Relaxed surfaces of Sn2HgCu5Se4Te4 (P-42m)

Miller indices refer to the conventional cell with roughly a = 5.9 Å, c = 11.8 Å. A slab's termination, or an adsorbate's site, needn't be the most stable one. Unless it was free, the lattice is the bulk crystal's, which may come from another functional.

A (001) slab (5 Cu, 1 Hg, 4 Se, 2 Sn and 4 Te atoms), relaxed in r2SCAN with the first 6 atoms held:
16
Lattice="5.9314 0 0 0 5.9314 0 0 0 26.1845" pbc="T T F"
Se 1.451 1.451 11.604
Se 4.48 4.48 11.604
Cu 2.966 0 12.832
Cu 0 2.966 12.832
Te 4.547 1.384 14.292
Te 1.384 4.547 14.292
Cu 0 2.966 8.322
Se 4.424 1.303 8.35
Se 1.508 4.628 8.35
Hg 2.966 2.966 9.928
Sn 0 0 9.999
Cu 0 0 15.986
Sn 2.966 2.966 16.026
Cu 2.966 0 16.295
Te 1.333 1.442 17.642
Te 4.599 4.49 17.642

A (001) slab (5 Cu, 1 Hg, 4 Se, 2 Sn and 4 Te atoms), relaxed in r2SCAN with the first 8 atoms held:
16
Lattice="5.9314 0 0 0 5.9314 0 0 0 24.5382" pbc="T T F"
Cu 2.966 0 10.246
Cu 0 2.966 10.246
Se 4.48 1.451 11.475
Se 1.451 4.48 11.475
Sn 0 0 13.092
Hg 2.966 2.966 13.092
Se 1.451 1.451 14.71
Se 4.48 4.48 14.71
Sn 2.966 2.966 6.696
Cu 0 0 8.061
Te 1.623 1.623 8.733
Te 4.308 4.308 8.733
Cu 2.966 0 16.052
Cu 0 2.966 16.052
Te 4.933 0.998 17.473
Te 0.998 4.933 17.473

A (112) slab (15 Cu, 3 Hg, 12 Se, 6 Sn and 12 Te atoms), relaxed in r2SCAN with the first 16 atoms held:
48
Lattice="8.3883 0 0 0 14.563 0 0 0 22.1601" pbc="T T F"
Te 4.194 2.668 10.637
Se 2.142 5.993 10.585
Se 6.246 5.993 10.585
Te 1.957 13.251 10.569
Te 6.431 13.251 10.569
Se 0 9.872 10.697
Se 4.194 9.82 10.771
Te 0 2.507 10.865
Cu 2.097 10.85 11.442
Cu 6.291 10.85 11.442
Cu 0 0.034 11.517
Sn 4.194 0.034 11.517
Hg 0 7.315 11.517
Sn 4.194 7.315 11.517
Cu 2.097 3.781 11.592
Cu 6.291 3.781 11.592
Te 2.228 1.099 7.14
Te 6.16 1.099 7.14
Te 0 5.087 7.151
Se 2.031 8.398 7.219
Se 6.357 8.398 7.219
Se 0 12.212 7.338
Te 4.194 4.885 7.393
Se 4.194 12.354 7.382
Hg 4.194 9.821 7.92
Cu 2.094 13.202 7.995
Cu 6.295 13.202 7.995
Sn 0 2.457 8.065
Cu 4.194 2.456 8.064
Cu 2.12 6.172 8.149
Cu 6.268 6.172 8.149
Sn 0 9.726 8.075
Se 1.893 3.669 14.006
Se 6.495 3.669 14.006
Te 2.097 10.868 14.017
Te 6.291 10.868 14.017
Te 0 14.527 14.061
Se 4.194 7.414 14.172
Cu 2.032 1.375 14.323
Cu 6.356 1.375 14.323
Se 0 7.278 14.26
Cu 2.052 8.389 14.304
Cu 6.336 8.389 14.304
Cu 4.194 12.159 14.329
Te 4.194 0.095 14.353
Hg 4.194 4.743 14.372
Sn 0 4.905 15.537
Sn 0 12.065 15.555

A (111) slab (15 Cu, 3 Hg, 12 Se, 6 Sn and 12 Te atoms), relaxed in r2SCAN with the first 16 atoms held:
48
Lattice="8.3883 0 0 4.1941 12.6217 0 0 0 25.6528" pbc="T T F"
Se 6.336 6.915 11.096
Se 10.44 6.915 11.096
Hg 4.194 8.441 11.633
Sn 8.388 8.441 11.633
Te 8.388 3.729 12.049
Te 4.194 3.636 12.312
Cu 2.097 5.059 12.665
Cu 6.291 5.059 12.665
Te 6.431 12.502 13.064
Te 10.346 12.502 13.064
Cu 4.194 1.433 13.611
Sn 8.388 1.433 13.611
Se 8.388 9.284 14.106
Se 4.194 9.254 14.191
Cu 6.291 10.428 14.557
Cu 10.485 10.428 14.557
Se 6.041 8.217 7.225
Se 10.736 8.217 7.225
Sn 4.194 10.126 7.58
Hg 8.388 8.956 7.783
Te 4.194 5.027 8.01
Te 8.388 4.953 8.322
Cu 2.11 6.343 8.736
Cu 6.278 6.343 8.736
Te 1.957 1.253 9.073
Te 6.431 1.253 9.073
Sn 4.194 2.784 9.64
Cu 8.388 2.807 9.638
Se 8.388 10.608 10.182
Se 4.194 10.668 10.221
Cu 6.297 11.799 10.576
Cu 10.48 11.799 10.576
Se 2.061 5.673 14.996
Se 6.327 5.673 14.996
Sn 4.194 7.068 15.604
Cu 2.158 3.553 15.947
Cu 6.231 3.553 15.947
Hg 8.388 7.246 15.994
Te 4.194 2.123 16.079
Te 8.388 2.279 16.323
Te 6.287 11.163 17.014
Te 10.489 11.163 17.014
Cu 4.194 12.486 16.99
Cu 6.302 8.806 17.944
Cu 10.475 8.806 17.944
Se 4.194 7.776 18.06
Sn 4.194 0.117 18.18
Se 8.388 7.959 18.463

A (110) slab (15 Cu, 3 Hg, 12 Se, 6 Sn and 12 Te atoms), relaxed in r2SCAN with the first 24 atoms held:
48
Lattice="8.3883 0 0 0 11.9045 0 0 0 27.0472" pbc="T T F"
Te 4.194 7.599 11.24
Se 4.194 1.617 11.334
Se 0 1.617 11.424
Cu 2.097 2.846 11.379
Cu 6.291 2.846 11.379
Cu 2.097 9.058 11.379
Cu 6.291 9.058 11.379
Te 0 7.599 11.519
Sn 0 0 13.476
Hg 4.194 0 13.476
Te 1.957 4.306 13.476
Te 6.431 4.306 13.476
Cu 0 5.952 13.476
Sn 4.194 5.952 13.476
Se 2.052 10.287 13.476
Se 6.336 10.287 13.476
Te 0 7.599 15.434
Se 0 1.617 15.528
Se 4.194 1.617 15.618
Cu 2.097 2.846 15.573
Cu 6.291 2.846 15.573
Cu 2.097 9.058 15.573
Cu 6.291 9.058 15.573
Te 4.194 7.599 15.713
Se 0 1.766 7.078
Se 4.194 1.515 7.32
Cu 2.088 2.413 7.766
Cu 6.3 2.413 7.766
Sn 0 6.344 8.913
Hg 0 0.047 9.043
Te 2.082 4.388 9.343
Te 6.306 4.388 9.343
Se 2.135 10.306 9.332
Se 6.253 10.306 9.332
Sn 4.194 11.835 9.342
Cu 4.194 5.591 9.773
Hg 0 11.446 17.265
Se 2.322 10.411 17.572
Se 6.067 10.411 17.572
Te 2.252 4.265 17.694
Te 6.137 4.265 17.694
Sn 0 5.875 17.673
Cu 4.194 5.947 17.735
Sn 4.194 0.477 18.045
Cu 2.089 8.631 19.067
Cu 6.3 8.631 19.067
Te 4.194 7.451 19.744
Te 0 7.501 19.927
